Relaxed structures from a DFT study of these cases:
- Os (P63/mmc)
- pseudomorphic Os on Rh(110)

They can include metastable forms and reference structures, such as a clean host or a free molecule. Learned potentials proposed many of the starting structures, and made any amorphous part.

Whole layers (OsRh11, net moment 2 μB), relaxed in r2SCAN+rVV10 with the first 3 atoms held:
12
Lattice="2.6787 0 0 0 3.7882 0 0 0 35.4" pbc="T T F"
Rh 0 0 2
Rh 1.339 1.894 3.339
Rh 0 0 4.679
Rh 1.339 1.894 6.027
Rh 0 0 7.352
Rh 1.339 1.894 8.678
Rh 0 0 10.031
Rh 1.339 1.894 11.386
Rh 0 0 12.694
Rh 1.339 1.894 14.04
Rh 0 0 15.539
Os 1.339 1.894 16.59

Whole layers (OsRh11), relaxed in PBEsol with the first 3 atoms held:
12
Lattice="2.673 0 0 0 3.7802 0 0 0 35.3253" pbc="T T F"
Rh 0 0 1.996
Rh 1.337 1.89 3.332
Rh 0 0 4.669
Rh 1.337 1.89 6.01
Rh 0 0 7.33
Rh 1.337 1.89 8.655
Rh 0 0 10.007
Rh 1.337 1.89 11.357
Rh 0 0 12.666
Rh 1.337 1.89 14.005
Rh 0 0 15.495
Os 1.337 1.89 16.548

Whole layers (OsRh11), relaxed in rev-vdW-DF2 with the first 3 atoms held:
12
Lattice="2.6953 0 0 0 3.8117 0 0 0 35.6195" pbc="T T F"
Rh 0 0 2.012
Rh 1.348 1.906 3.36
Rh 0 0 4.708
Rh 1.348 1.906 6.062
Rh 0 0 7.392
Rh 1.348 1.906 8.728
Rh 0 0 10.091
Rh 1.348 1.906 11.453
Rh 0 0 12.771
Rh 1.348 1.906 14.122
Rh 0 0 15.629
Os 1.348 1.906 16.686

Whole layers (OsRh11), relaxed in RPBE with the first 3 atoms held:
12
Lattice="2.725 0 0 0 3.8538 0 0 0 36.0131" pbc="T T F"
Rh 0 0 2.035
Rh 1.363 1.927 3.397
Rh 0 0 4.76
Rh 1.363 1.927 6.13
Rh 0 0 7.474
Rh 1.363 1.927 8.821
Rh 0 0 10.202
Rh 1.363 1.927 11.581
Rh 0 0 12.909
Rh 1.363 1.927 14.28
Rh 0 0 15.819
Os 1.363 1.927 16.855

Whole layers (Os2Rh11), relaxed in PBEsol with the first 3 atoms held:
13
Lattice="2.673 0 0 0 3.7802 0 0 0 35.3253" pbc="T T F"
Rh 0 0 1.996
Rh 1.337 1.89 3.332
Rh 0 0 4.669
Rh 1.337 1.89 6.011
Rh 0 0 7.317
Rh 1.337 1.89 8.666
Rh 0 0 9.997
Rh 1.336 1.89 11.336
Rh 2.673 0 12.698
Rh 1.336 1.89 14.014
Rh 2.672 0 15.348
Os 1.335 1.89 16.789
Os 2.671 0 17.911

Whole layers (Os2Rh11), relaxed in rev-vdW-DF2 with the first 3 atoms held:
13
Lattice="2.6953 0 0 0 3.8117 0 0 0 35.6195" pbc="T T F"
Rh 0 0 2.012
Rh 1.348 1.906 3.36
Rh 0 0 4.708
Rh 1.347 1.906 6.063
Rh 2.695 0 7.378
Rh 1.347 1.906 8.74
Rh 2.694 0 10.081
Rh 1.347 1.906 11.43
Rh 2.694 0 12.805
Rh 1.346 1.906 14.13
Rh 2.694 0 15.475
Os 1.346 1.906 16.932
Os 2.694 0 18.056

Whole layers (Os2Rh11), relaxed in RPBE with the first 3 atoms held:
13
Lattice="2.725 0 0 0 3.8538 0 0 0 36.0131" pbc="T T F"
Rh 0 0 2.035
Rh 1.363 1.927 3.397
Rh 0 0 4.76
Rh 1.362 1.927 6.131
Rh 2.724 0 7.46
Rh 1.361 1.927 8.836
Rh 2.723 0 10.191
Rh 1.36 1.927 11.558
Rh 2.722 0 12.948
Rh 1.359 1.927 14.286
Rh 2.72 0 15.646
Os 1.357 1.927 17.128
Os 2.719 0 18.236

Whole layers (Os2Rh11, net moment 1.2 μB), relaxed in r2SCAN+rVV10 with the first 3 atoms held:
13
Lattice="2.6787 0 0 0 3.7882 0 0 0 35.4" pbc="T T F"
Rh 0 0 2
Rh 1.339 1.894 3.339
Rh 0 0 4.679
Rh 1.339 1.894 6.028
Rh 0 0 7.336
Rh 1.339 1.894 8.69
Rh 0 0 10.022
Rh 1.339 1.894 11.364
Rh 2.678 0 12.731
Rh 1.338 1.894 14.048
Rh 2.677 0 15.384
Os 1.337 1.894 16.836
Os 2.676 0 17.951

Whole layers (Os2Rh11, net moment 1.3 μB), relaxed in r2SCAN+rVV10 with the first 3 atoms held:
13
Lattice="2.6787 0 0 0 3.7882 0 0 0 35.4" pbc="T T F"
Rh 0 0 2
Rh 1.339 1.894 3.339
Rh 0 0 4.679
Rh 1.339 1.894 6.033
Rh 0 0 7.34
Rh 1.339 1.894 8.689
Rh 0 0 10.034
Rh 1.339 1.894 11.355
Rh 0 0 12.711
Rh 1.339 1.894 14.04
Rh 0 0 15.396
Os 1.339 1.894 16.774
Os 1.339 0 18.168

Whole layers (Os2Rh11, net moment 1.8 μB), relaxed in r2SCAN+rVV10 with the first 3 atoms held:
13
Lattice="2.6787 0 0 0 3.7882 0 0 0 35.4" pbc="T T F"
Rh 0 0 2
Rh 1.339 1.894 3.339
Rh 0 0 4.679
Rh 1.339 1.894 6.034
Rh 0 0 7.339
Rh 1.339 1.894 8.697
Rh 0 0 10.031
Rh 1.339 1.894 11.357
Rh 0 0 12.708
Rh 1.339 1.894 14.058
Rh 0 0 15.313
Os 0 1.894 17.034
Os 1.339 0 18.033

Whole layers (Os2Rh11, net moment 1.4 μB), relaxed in r2SCAN+rVV10 with the first 3 atoms held:
13
Lattice="2.6787 0 0 0 3.7882 0 0 0 35.4" pbc="T T F"
Rh 0 0 2
Rh 1.339 1.894 3.339
Rh 0 0 4.679
Rh 1.339 1.894 6.035
Rh 0 0 7.343
Rh 1.339 1.894 8.698
Rh 0 0 10.035
Rh 1.339 1.894 11.359
Rh 0 0 12.702
Rh 1.339 1.894 14.056
Rh 0 0 15.315
Os 0 1.894 17.094
Os 0 0 18.445

Whole layers (Os3Rh11), relaxed in PBEsol with the first 3 atoms held:
14
Lattice="2.673 0 0 0 3.7802 0 0 0 35.3253" pbc="T T F"
Rh 0 0 1.996
Rh 1.337 1.89 3.332
Rh 0 0 4.669
Rh 1.335 1.89 6.016
Rh 2.67 0 7.319
Rh 1.331 1.89 8.662
Rh 2.667 0 10.005
Rh 1.33 1.89 11.327
Rh 2.668 0 12.685
Rh 1.332 1.89 14.03
Rh 2.669 0 15.388
Os 1.333 1.89 16.704
Os 2.668 0 18.117
Os 1.332 1.89 19.269

Whole layers (Os3Rh11), relaxed in rev-vdW-DF2 with the first 3 atoms held:
14
Lattice="2.6953 0 0 0 3.8117 0 0 0 35.6195" pbc="T T F"
Rh 0 0 2.012
Rh 1.348 1.906 3.36
Rh 0 0 4.708
Rh 1.347 1.906 6.068
Rh 2.693 0 7.38
Rh 1.345 1.906 8.734
Rh 2.692 0 10.089
Rh 1.344 1.906 11.421
Rh 2.692 0 12.79
Rh 1.345 1.906 14.147
Rh 2.693 0 15.516
Os 1.345 1.906 16.84
Os 2.691 0 18.264
Os 1.343 1.906 19.42

Whole layers (Os3Rh11), relaxed in RPBE with the first 3 atoms held:
14
Lattice="2.725 0 0 0 3.8538 0 0 0 36.0131" pbc="T T F"
Rh 0 0 2.035
Rh 1.363 1.927 3.397
Rh 0 0 4.76
Rh 1.362 1.927 6.137
Rh 0 0 7.461
Rh 1.363 1.927 8.83
Rh 0 0 10.201
Rh 1.363 1.927 11.546
Rh 0 0 12.932
Rh 1.363 1.927 14.306
Rh 2.725 0 15.691
Os 1.362 1.927 17.018
Os 0 0 18.461
Os 1.363 1.927 19.599

Whole layers (Os3Rh11, net moment 1.3 μB), relaxed in r2SCAN+rVV10 with the first 3 atoms held:
14
Lattice="2.6787 0 0 0 3.7882 0 0 0 35.4" pbc="T T F"
Rh 0 0 2
Rh 1.339 1.894 3.339
Rh 0 0 4.679
Rh 1.339 1.894 6.03
Rh 0 0 7.344
Rh 1.339 1.894 8.677
Rh 0 0 10.036
Rh 1.339 1.894 11.362
Rh 0 0 12.7
Rh 1.339 1.894 14.05
Rh 0 0 15.454
Os 1.339 1.894 16.644
Os 1.339 0 18.476
Os 1.339 1.894 19.827

Whole layers (Os3Rh11, net moment 1.2 μB), relaxed in r2SCAN+rVV10 with the first 3 atoms held:
14
Lattice="2.6787 0 0 0 3.7882 0 0 0 35.4" pbc="T T F"
Rh 0 0 2
Rh 1.339 1.894 3.339
Rh 0 0 4.679
Rh 1.337 1.894 6.033
Rh 2.675 0 7.337
Rh 1.334 1.894 8.683
Rh 2.671 0 10.031
Rh 1.331 1.894 11.352
Rh 2.669 0 12.714
Rh 1.33 1.894 14.063
Rh 2.67 0 15.424
Os 1.331 1.894 16.738
Os 2.671 0 18.162
Os 1.332 1.894 19.302

Whole layers (Os3Rh11, net moment 2.2 μB), relaxed in r2SCAN+rVV10 with the first 3 atoms held:
14
Lattice="2.6787 0 0 0 3.7882 0 0 0 35.4" pbc="T T F"
Rh 0 0 2
Rh 1.339 1.894 3.339
Rh 0 0 4.679
Rh 1.339 1.894 6.033
Rh 0 0 7.341
Rh 1.339 1.894 8.696
Rh 0 0 10.028
Rh 1.339 1.894 11.365
Rh 0 0 12.695
Rh 1.339 1.894 14.072
Rh 0 0 15.316
Os 0 1.894 16.958
Os 1.339 0 18.078
Os 1.339 1.894 19.561

Whole layers (Os3Rh11, net moment 2.4 μB), relaxed in r2SCAN+rVV10 with the first 3 atoms held:
14
Lattice="2.6787 0 0 0 3.7882 0 0 0 35.4" pbc="T T F"
Rh 0 0 2
Rh 1.339 1.894 3.339
Rh 0 0 4.679
Rh 1.339 1.894 6.032
Rh 0 0 7.34
Rh 1.339 1.894 8.696
Rh 0 0 10.027
Rh 1.339 1.894 11.367
Rh 0 0 12.695
Rh 1.339 1.894 14.077
Rh 0 0 15.312
Os 0 1.894 16.892
Os 0 0 18.579
Os 1.339 1.894 19.528

Whole layers (Os3Rh11, net moment 1.9 μB), relaxed in r2SCAN+rVV10 with the first 3 atoms held:
14
Lattice="2.6787 0 0 0 3.7882 0 0 0 35.4" pbc="T T F"
Rh 0 0 2
Rh 1.339 1.894 3.339
Rh 0 0 4.679
Rh 1.339 1.894 6.031
Rh 0 0 7.34
Rh 1.339 1.894 8.696
Rh 0 0 10.025
Rh 1.339 1.894 11.368
Rh 0 0 12.693
Rh 1.339 1.894 14.066
Rh 0 0 15.342
Os 0 1.894 16.852
Os 0 0 18.714
Os 0 1.894 20.068

Whole layers (OsRh11, net moment 1.4 μB), relaxed in r2SCAN+rVV10 with the first 3 atoms held:
12
Lattice="2.6787 0 0 0 3.7882 0 0 0 35.4" pbc="T T F"
Rh 0 0 2
Rh 1.339 1.894 3.339
Rh 0 0 4.679
Rh 1.339 1.894 6.033
Rh 0 0 7.345
Rh 1.339 1.894 8.688
Rh 0 0 10.044
Rh 1.339 1.894 11.382
Rh 0 0 12.702
Rh 1.339 1.894 14.088
Os 0 0 15.383
Rh 1.339 1.894 16.632

Whole layers (OsRh11), relaxed in PBEsol with the first 3 atoms held:
12
Lattice="2.673 0 0 0 3.7802 0 0 0 35.3253" pbc="T T F"
Rh 0 0 1.996
Rh 1.337 1.89 3.332
Rh 0 0 4.669
Rh 1.337 1.89 6.014
Rh 0 0 7.324
Rh 1.337 1.89 8.664
Rh 0 0 10.015
Rh 1.337 1.89 11.353
Rh 0 0 12.673
Rh 1.337 1.89 14.045
Os 0 0 15.351
Rh 1.337 1.89 16.589

Whole layers (OsRh11), relaxed in rev-vdW-DF2 with the first 3 atoms held:
12
Lattice="2.6953 0 0 0 3.8117 0 0 0 35.6195" pbc="T T F"
Rh 0 0 2.012
Rh 1.348 1.906 3.36
Rh 0 0 4.708
Rh 1.348 1.906 6.066
Rh 0 0 7.385
Rh 1.348 1.906 8.737
Rh 0 0 10.1
Rh 1.348 1.906 11.448
Rh 0 0 12.778
Rh 1.348 1.906 14.164
Os 0 0 15.473
Rh 1.348 1.906 16.729

Whole layers (OsRh11), relaxed in RPBE with the first 3 atoms held:
12
Lattice="2.725 0 0 0 3.8538 0 0 0 36.0131" pbc="T T F"
Rh 0 0 2.035
Rh 1.363 1.927 3.397
Rh 0 0 4.76
Rh 1.363 1.927 6.137
Rh 0 0 7.468
Rh 1.363 1.927 8.835
Rh 0 0 10.217
Rh 1.363 1.927 11.577
Rh 0 0 12.923
Rh 1.363 1.927 14.331
Os 0 0 15.639
Rh 1.363 1.927 16.907
